Relaxed structures from a DFT study of CH3C(O)CO adsorbed on Cu(111)

They can include metastable forms and reference structures, such as a clean host or a free molecule. Learned potentials proposed many of the starting structures, and made any amorphous part.

A slab (C3Cu64H3O2), relaxed in rev-vdW-DF2 with the first 32 atoms held:
72
Lattice="10.2041 0 0 -5.102 8.837 0 0 0 25" pbc="T T F"
Cu 1.276 0.736 6
Cu 3.826 0.736 6
Cu 6.378 0.736 6
Cu 8.929 0.736 6
Cu 0 2.946 6
Cu 2.551 2.946 6
Cu 5.102 2.946 6
Cu 7.653 2.946 6
Cu -1.276 5.155 6
Cu 1.275 5.155 6
Cu 3.826 5.155 6
Cu 6.378 5.155 6
Cu -2.551 7.364 6
Cu 0 7.364 6
Cu 2.551 7.364 6
Cu 5.102 7.364 6
Cu 0 0 8.083
Cu 2.551 0 8.083
Cu 5.102 0 8.083
Cu 7.653 0 8.083
Cu -1.276 2.209 8.083
Cu 1.275 2.209 8.083
Cu 3.826 2.209 8.083
Cu 6.378 2.209 8.083
Cu -2.551 4.418 8.083
Cu 0 4.418 8.083
Cu 2.551 4.418 8.083
Cu 5.102 4.418 8.083
Cu -3.827 6.628 8.083
Cu -1.276 6.628 8.083
Cu 1.276 6.628 8.083
Cu 3.826 6.628 8.083
Cu -0.025 1.488 10.137
Cu 5.066 1.49 10.134
Cu 7.624 1.494 10.144
Cu -1.301 3.703 10.142
Cu 6.348 3.702 10.139
Cu -2.582 5.908 10.142
Cu -0.013 5.899 10.149
Cu -3.856 8.113 10.134
Cu -1.306 8.113 10.134
Cu 2.519 1.51 10.174
Cu 1.261 3.695 10.168
Cu 3.78 3.7 10.164
Cu 2.521 5.928 10.157
Cu 5.059 5.903 10.153
Cu 1.261 8.111 10.173
Cu 3.784 8.114 10.176
Cu 1.221 0.725 12.195
Cu 3.804 0.724 12.195
Cu 6.333 0.79 12.19
Cu 8.898 0.791 12.195
Cu -0.063 2.955 12.183
Cu 5.089 2.958 12.177
Cu 7.615 2.982 12.211
Cu -1.308 5.175 12.2
Cu 1.236 5.196 12.226
Cu 3.787 5.207 12.22
Cu 6.336 5.176 12.2
Cu -2.588 7.374 12.206
Cu -0.062 7.385 12.191
Cu 5.091 7.389 12.194
Cu 2.515 2.854 12.309
Cu 2.514 7.468 12.316
C 2.515 4.892 13.793
O 2.528 3.676 14.208
O 2.512 7.202 14.374
C 2.521 6.014 14.771
C 2.541 5.68 16.226
H 1.674 5.047 16.471
H 3.432 5.071 16.45
H 2.537 6.592 16.831

A slab (C3Cu64H3O2), relaxed in rev-vdW-DF2 with the first 32 atoms held:
72
Lattice="10.2041 0 0 -5.102 8.837 0 0 0 25" pbc="T T F"
Cu 1.276 0.736 6
Cu 3.826 0.736 6
Cu 6.378 0.736 6
Cu 8.929 0.736 6
Cu 0 2.946 6
Cu 2.551 2.946 6
Cu 5.102 2.946 6
Cu 7.653 2.946 6
Cu -1.276 5.155 6
Cu 1.275 5.155 6
Cu 3.826 5.155 6
Cu 6.378 5.155 6
Cu -2.551 7.364 6
Cu 0 7.364 6
Cu 2.551 7.364 6
Cu 5.102 7.364 6
Cu 0 0 8.083
Cu 2.551 0 8.083
Cu 5.102 0 8.083
Cu 7.653 0 8.083
Cu -1.276 2.209 8.083
Cu 1.275 2.209 8.083
Cu 3.826 2.209 8.083
Cu 6.378 2.209 8.083
Cu -2.551 4.418 8.083
Cu 0 4.418 8.083
Cu 2.551 4.418 8.083
Cu 5.102 4.418 8.083
Cu -3.827 6.628 8.083
Cu -1.276 6.628 8.083
Cu 1.276 6.628 8.083
Cu 3.826 6.628 8.083
Cu 5.07 1.488 10.139
Cu 7.621 1.487 10.144
Cu 6.345 3.704 10.134
Cu -2.577 5.911 10.134
Cu -0.013 5.899 10.149
Cu -3.852 8.12 10.134
Cu -1.305 8.119 10.142
Cu 1.245 8.112 10.142
Cu 3.801 8.114 10.137
Cu -0.033 1.502 10.176
Cu 2.519 1.504 10.153
Cu -1.292 3.689 10.173
Cu 1.228 3.69 10.157
Cu 3.788 3.713 10.164
Cu 2.532 5.897 10.168
Cu 5.054 5.901 10.174
Cu 1.249 0.733 12.194
Cu 8.866 0.735 12.195
Cu 3.788 0.762 12.2
Cu 6.327 0.751 12.211
Cu 2.486 2.954 12.219
Cu 5.085 2.95 12.177
Cu 7.584 2.957 12.19
Cu -1.324 5.198 12.191
Cu 1.221 5.168 12.227
Cu 6.377 5.181 12.195
Cu -2.578 7.391 12.206
Cu -0.034 7.381 12.2
Cu 2.512 7.413 12.183
Cu 5.085 7.417 12.195
Cu -0.108 2.926 12.316
Cu 3.888 5.231 12.309
C 2.124 4.212 13.793
O 3.183 4.809 14.208
O 0.121 3.059 14.373
C 1.157 3.644 14.771
C 1.46 3.787 16.226
H 2.417 3.291 16.45
H 1.604 4.851 16.47
H 0.655 3.356 16.831

A slab (C3Cu64H3O2), relaxed in rev-vdW-DF2 with the first 32 atoms held:
72
Lattice="10.2041 0 0 -5.102 8.837 0 0 0 25" pbc="T T F"
Cu 1.276 0.736 6
Cu 3.826 0.736 6
Cu 6.378 0.736 6
Cu 8.929 0.736 6
Cu 0 2.946 6
Cu 2.551 2.946 6
Cu 5.102 2.946 6
Cu 7.653 2.946 6
Cu -1.276 5.155 6
Cu 1.275 5.155 6
Cu 3.826 5.155 6
Cu 6.378 5.155 6
Cu -2.551 7.364 6
Cu 0 7.364 6
Cu 2.551 7.364 6
Cu 5.102 7.364 6
Cu 0 0 8.083
Cu 2.551 0 8.083
Cu 5.102 0 8.083
Cu 7.653 0 8.083
Cu -1.276 2.209 8.083
Cu 1.275 2.209 8.083
Cu 3.826 2.209 8.083
Cu 6.378 2.209 8.083
Cu -2.551 4.418 8.083
Cu 0 4.418 8.083
Cu 2.551 4.418 8.083
Cu 5.102 4.418 8.083
Cu -3.827 6.628 8.083
Cu -1.276 6.628 8.083
Cu 1.276 6.628 8.083
Cu 3.826 6.628 8.083
Cu -0.03 1.485 10.134
Cu 7.623 1.485 10.134
Cu 1.24 3.699 10.134
Cu 3.798 3.703 10.144
Cu 6.353 3.697 10.137
Cu 2.521 5.911 10.139
Cu 5.077 5.912 10.142
Cu -3.84 8.108 10.149
Cu 3.796 8.117 10.142
Cu 2.537 1.484 10.173
Cu 5.06 1.486 10.176
Cu -1.308 3.719 10.174
Cu -2.566 5.904 10.168
Cu -0.046 5.909 10.164
Cu -1.306 8.137 10.157
Cu 1.233 8.112 10.153
Cu 8.892 0.746 12.206
Cu 1.213 0.756 12.191
Cu 6.367 0.761 12.194
Cu -0.023 2.933 12.195
Cu 7.598 2.934 12.195
Cu 2.506 2.999 12.19
Cu 5.072 3 12.195
Cu 1.263 5.167 12.177
Cu 3.788 5.191 12.211
Cu 6.315 5.164 12.182
Cu -2.59 7.405 12.226
Cu -0.04 7.416 12.22
Cu 2.509 7.385 12.2
Cu 5.07 7.384 12.2
Cu 3.789 0.84 12.316
Cu -1.312 5.063 12.309
C -1.312 7.1 13.793
O -1.301 5.884 14.208
O 3.789 0.573 14.375
C -1.304 8.221 14.771
C -1.285 7.886 16.226
H -0.411 7.255 16.446
H -2.169 7.277 16.474
H -1.265 8.799 16.831

A slab (C3Cu64H3O2), relaxed in rev-vdW-DF2 with the first 32 atoms held:
72
Lattice="10.2041 0 0 -5.102 8.837 0 0 0 25" pbc="T T F"
Cu 1.276 0.736 6
Cu 3.826 0.736 6
Cu 6.378 0.736 6
Cu 8.929 0.736 6
Cu 0 2.946 6
Cu 2.551 2.946 6
Cu 5.102 2.946 6
Cu 7.653 2.946 6
Cu -1.276 5.155 6
Cu 1.275 5.155 6
Cu 3.826 5.155 6
Cu 6.378 5.155 6
Cu -2.551 7.364 6
Cu 0 7.364 6
Cu 2.551 7.364 6
Cu 5.102 7.364 6
Cu 0 0 8.083
Cu 2.551 0 8.083
Cu 5.102 0 8.083
Cu 7.653 0 8.083
Cu -1.276 2.209 8.083
Cu 1.275 2.209 8.083
Cu 3.826 2.209 8.083
Cu 6.378 2.209 8.083
Cu -2.551 4.418 8.083
Cu 0 4.418 8.083
Cu 2.551 4.418 8.083
Cu 5.102 4.418 8.083
Cu -3.827 6.628 8.083
Cu -1.276 6.628 8.083
Cu 1.276 6.628 8.083
Cu 3.826 6.628 8.083
Cu 5.071 1.491 10.143
Cu 7.626 1.494 10.148
Cu 6.347 3.706 10.138
Cu -2.579 5.908 10.148
Cu -0.034 5.907 10.139
Cu 2.517 5.907 10.143
Cu 5.073 5.912 10.139
Cu -3.859 8.126 10.148
Cu -1.308 8.118 10.143
Cu 1.244 8.118 10.147
Cu 3.798 8.118 10.142
Cu -0.034 1.508 10.158
Cu 2.517 1.508 10.17
Cu -1.29 3.693 10.163
Cu 1.243 3.69 10.18
Cu 3.775 3.695 10.172
Cu 1.228 0.746 12.2
Cu 3.802 0.741 12.193
Cu 8.877 0.738 12.19
Cu 6.339 0.751 12.207
Cu 5.084 2.967 12.187
Cu 7.587 2.968 12.191
Cu -1.312 5.191 12.206
Cu 1.231 5.21 12.179
Cu 3.8 5.204 12.187
Cu 6.34 5.183 12.202
Cu -2.59 7.389 12.207
Cu -0.039 7.389 12.211
Cu 2.512 7.388 12.211
Cu 5.066 7.387 12.21
Cu -0.055 2.965 12.311
Cu 2.54 2.963 12.295
C -0.028 2.905 14.268
O 2.383 3.164 14.374
O -0.993 2.64 14.962
C 1.311 3.219 14.981
C 1.23 3.617 16.415
H 0.691 4.576 16.486
H 2.231 3.718 16.848
H 0.618 2.886 16.964

A slab (C3Cu64H3O2), relaxed in rev-vdW-DF2 with the first 32 atoms held:
72
Lattice="10.2041 0 0 -5.102 8.837 0 0 0 25" pbc="T T F"
Cu 1.276 0.736 6
Cu 3.826 0.736 6
Cu 6.378 0.736 6
Cu 8.929 0.736 6
Cu 0 2.946 6
Cu 2.551 2.946 6
Cu 5.102 2.946 6
Cu 7.653 2.946 6
Cu -1.276 5.155 6
Cu 1.275 5.155 6
Cu 3.826 5.155 6
Cu 6.378 5.155 6
Cu -2.551 7.364 6
Cu 0 7.364 6
Cu 2.551 7.364 6
Cu 5.102 7.364 6
Cu 0 0 8.083
Cu 2.551 0 8.083
Cu 5.102 0 8.083
Cu 7.653 0 8.083
Cu -1.276 2.209 8.083
Cu 1.275 2.209 8.083
Cu 3.826 2.209 8.083
Cu 6.378 2.209 8.083
Cu -2.551 4.418 8.083
Cu 0 4.418 8.083
Cu 2.551 4.418 8.083
Cu 5.102 4.418 8.083
Cu -3.827 6.628 8.083
Cu -1.276 6.628 8.083
Cu 1.276 6.628 8.083
Cu 3.826 6.628 8.083
Cu -0.031 1.493 10.145
Cu 7.616 1.49 10.146
Cu -1.307 3.701 10.138
Cu 1.246 3.698 10.143
Cu -2.579 5.908 10.14
Cu -0.034 5.914 10.146
Cu 2.516 5.908 10.142
Cu 5.07 5.91 10.145
Cu 1.24 8.119 10.14
Cu 3.795 8.119 10.146
Cu 2.534 1.482 10.157
Cu 5.058 1.499 10.179
Cu 3.807 3.691 10.171
Cu 6.328 3.688 10.174
Cu -3.854 8.122 10.153
Cu -1.311 8.132 10.165
Cu 6.357 0.74 12.189
Cu 1.22 0.76 12.198
Cu 8.892 0.757 12.208
Cu -0.04 2.97 12.21
Cu 2.49 2.972 12.194
Cu 7.64 2.967 12.191
Cu -1.31 5.173 12.203
Cu 1.237 5.175 12.204
Cu 3.78 5.201 12.192
Cu 6.345 5.193 12.192
Cu -2.606 7.358 12.199
Cu -0.025 7.372 12.199
Cu 2.515 7.385 12.21
Cu 5.057 7.389 12.211
Cu 3.78 0.746 12.296
Cu 5.075 2.989 12.299
C 3.8 0.728 14.251
O 5.019 2.822 14.38
O -1.817 8.686 14.92
C 4.496 1.892 14.999
C 4.505 1.832 16.489
H 5.002 0.903 16.809
H 3.47 1.757 16.856
H 5.009 2.708 16.909
